Relaxed surfaces of GeI2Ca3 (C2/m)

Miller indices refer to the conventional cell with roughly a = 7.7 Å, b = 13.3 Å, c = 7.7 Å, beta = 109.5°. A slab's termination, or an adsorbate's site, needn't be the most stable one. Unless it was free, the lattice is the bulk crystal's, which may come from another functional.

A (001) slab (24 Ca, 8 Ge and 16 I atoms), relaxed in r2SCAN+rVV10:
48
Lattice="7.7894 0 0 0 13.464 0 0 0 30.0015" pbc="T T F"
I 0.999 0 7.721
I 1.641 4.663 7.671
I 1.641 8.801 7.671
Ca 0.316 2.528 9.615
Ca 7.718 6.732 9.574
Ca 0.316 10.936 9.615
Ca 3.405 0 9.832
Ca 3.895 4.263 9.823
Ca 3.895 9.201 9.823
Ge 6.496 4.489 11.072
Ge 6.496 8.975 11.072
I 6.448 0 11.212
Ge 2.592 2.246 11.383
Ge 2.592 11.218 11.383
I 2.586 6.732 11.483
Ca 5.562 6.732 12.632
Ca 5.109 2.509 12.733
Ca 5.109 10.955 12.733
Ca 1.055 4.214 12.799
Ca 1.055 9.25 12.799
Ca 1.521 0 12.863
I 0.034 6.732 14.927
I 7.696 2.097 14.986
I 4.015 4.635 15.015
I 4.015 8.829 15.015
I 7.696 11.367 14.986
I 3.888 0 15.075
Ca 2.401 6.732 17.138
Ca 2.866 2.518 17.203
Ca 2.866 10.946 17.203
Ca 6.602 4.223 17.269
Ca 6.602 9.241 17.269
Ca 6.149 0 17.37
I 1.336 0 18.519
Ge 1.33 4.486 18.618
Ge 1.33 8.978 18.618
I 5.263 6.732 18.79
Ge 5.215 2.243 18.93
Ge 5.215 11.221 18.93
Ca 0.027 2.469 20.179
Ca 0.516 6.732 20.17
Ca 0.027 10.995 20.179
Ca 3.993 0 20.427
Ca 3.605 4.204 20.386
Ca 3.605 9.26 20.386
I 2.281 2.069 22.33
I 2.923 6.732 22.281
I 2.281 11.395 22.33

A (001) slab with CO added as an adsorbate (1 C, 24 Ca, 8 Ge, 16 I and 1 O atoms), relaxed in r2SCAN+rVV10 with the first 27 atoms held:
50
Lattice="7.7894 0 0 0 13.464 0 0 0 30.0015" pbc="T T F"
I 1.641 4.663 6.421
I 1.641 8.801 6.421
I 0.999 0 6.471
Ca 7.718 6.732 8.324
Ca 0.316 2.528 8.365
Ca 0.316 10.936 8.365
Ca 3.405 0 8.582
Ca 3.895 4.263 8.573
Ca 3.895 9.201 8.573
Ge 6.496 4.489 9.822
Ge 6.496 8.975 9.822
I 6.448 0 9.962
Ge 2.592 2.246 10.133
Ge 2.592 11.218 10.133
I 2.586 6.732 10.233
Ca 5.562 6.732 11.382
Ca 5.109 2.509 11.483
Ca 1.055 4.214 11.549
Ca 1.055 9.25 11.549
Ca 5.109 10.955 11.483
Ca 1.521 0 11.613
I 7.696 2.097 13.736
I 0.034 6.732 13.677
I 7.696 11.367 13.736
I 3.888 0 13.825
I 4.015 4.635 13.765
I 4.015 8.829 13.765
Ca 2.763 2.504 15.87
Ca 6.719 4.361 15.937
Ca 2.452 6.75 15.929
Ca 2.855 10.982 15.999
Ca 6.155 13.341 16.044
Ca 6.599 9.234 16.066
I 1.273 0.073 17.326
Ge 5.175 2.244 17.412
Ge 1.397 4.481 17.406
Ge 1.341 8.989 17.388
I 5.307 6.712 17.586
Ge 5.229 11.222 17.69
Ca 0.577 6.745 18.963
Ca 0.036 11.025 18.959
Ca 7.751 2.663 19.132
Ca 4.005 0.042 19.234
Ca 3.61 9.297 19.179
Ca 3.765 4.19 19.292
C 5.285 2.047 19.427
O 5.69 3.088 20.099
I 2.193 2.099 21.122
I 2.959 6.768 21.056
I 2.278 11.397 21.109

A (001) slab with CO added as an adsorbate (1 C, 24 Ca, 8 Ge, 16 I and 1 O atoms), relaxed in r2SCAN+rVV10 with the first 27 atoms held:
50
Lattice="7.7894 0 0 0 13.464 0 0 0 30.0015" pbc="T T F"
I 1.641 4.663 6.421
I 1.641 8.801 6.421
I 0.999 0 6.471
Ca 7.718 6.732 8.324
Ca 0.316 2.528 8.365
Ca 0.316 10.936 8.365
Ca 3.405 0 8.582
Ca 3.895 4.263 8.573
Ca 3.895 9.201 8.573
Ge 6.496 4.489 9.822
Ge 6.496 8.975 9.822
I 6.448 0 9.962
Ge 2.592 2.246 10.133
Ge 2.592 11.218 10.133
I 2.586 6.732 10.233
Ca 5.562 6.732 11.382
Ca 5.109 2.509 11.483
Ca 1.055 4.214 11.549
Ca 1.055 9.25 11.549
Ca 5.109 10.955 11.483
Ca 1.521 0 11.613
I 7.696 2.097 13.736
I 0.034 6.732 13.677
I 7.696 11.367 13.736
I 3.888 0 13.825
I 4.015 4.635 13.765
I 4.015 8.829 13.765
Ca 2.874 2.552 15.95
Ca 2.871 10.926 15.946
Ca 6.12 0.007 16.024
Ca 2.375 6.741 15.955
Ca 6.641 4.2 16.076
Ca 6.636 9.279 16.08
I 1.35 0.008 17.032
Ge 1.337 4.456 17.44
Ge 1.333 9.026 17.441
I 5.283 6.738 17.546
Ge 5.227 2.186 17.699
Ge 5.222 11.295 17.697
Ca 0.039 2.283 18.998
Ca 0.535 6.74 18.974
Ca 0.034 11.203 18.999
Ca 3.783 0.009 19.188
Ca 3.617 4.189 19.192
Ca 3.613 9.296 19.192
C 6.102 0.015 19.448
O 7.288 0.015 19.734
I 2.972 6.741 21.052
I 2.336 2.125 21.154
I 2.331 11.362 21.153

A (001) slab with CO added as an adsorbate (1 C, 24 Ca, 8 Ge, 16 I and 1 O atoms), relaxed in r2SCAN+rVV10 with the first 27 atoms held:
50
Lattice="7.7894 0 0 0 13.464 0 0 0 30.0015" pbc="T T F"
I 1.641 4.663 6.421
I 1.641 8.801 6.421
I 0.999 0 6.471
Ca 7.718 6.732 8.324
Ca 0.316 2.528 8.365
Ca 0.316 10.936 8.365
Ca 3.405 0 8.582
Ca 3.895 4.263 8.573
Ca 3.895 9.201 8.573
Ge 6.496 4.489 9.822
Ge 6.496 8.975 9.822
I 6.448 0 9.962
Ge 2.592 2.246 10.133
Ge 2.592 11.218 10.133
I 2.586 6.732 10.233
Ca 5.562 6.732 11.382
Ca 5.109 2.509 11.483
Ca 1.055 4.214 11.549
Ca 1.055 9.25 11.549
Ca 5.109 10.955 11.483
Ca 1.521 0 11.613
I 7.696 2.097 13.736
I 0.034 6.732 13.677
I 7.696 11.367 13.736
I 3.888 0 13.825
I 4.015 4.635 13.765
I 4.015 8.829 13.765
Ca 2.739 2.527 15.868
Ca 2.736 10.94 15.867
Ca 6.307 0 15.97
Ca 2.274 6.735 15.998
Ca 6.542 4.146 16.106
Ca 6.537 9.32 16.108
I 1.588 0.003 17.194
Ge 1.227 4.396 17.46
Ge 1.224 9.073 17.46
Ge 5.071 2.06 17.643
I 5.202 6.73 17.551
Ge 5.065 11.406 17.641
C 6.155 0.009 18.24
Ca 7.666 2.012 18.962
Ca 0.452 6.734 18.978
Ca 7.658 11.464 18.959
Ca 3.487 4.095 19.197
Ca 3.482 9.376 19.198
Ca 4.048 0.002 19.588
O 6.392 0.007 19.58
I 2.922 6.735 21.007
I 2.199 2.081 21.194
I 2.193 11.392 21.192
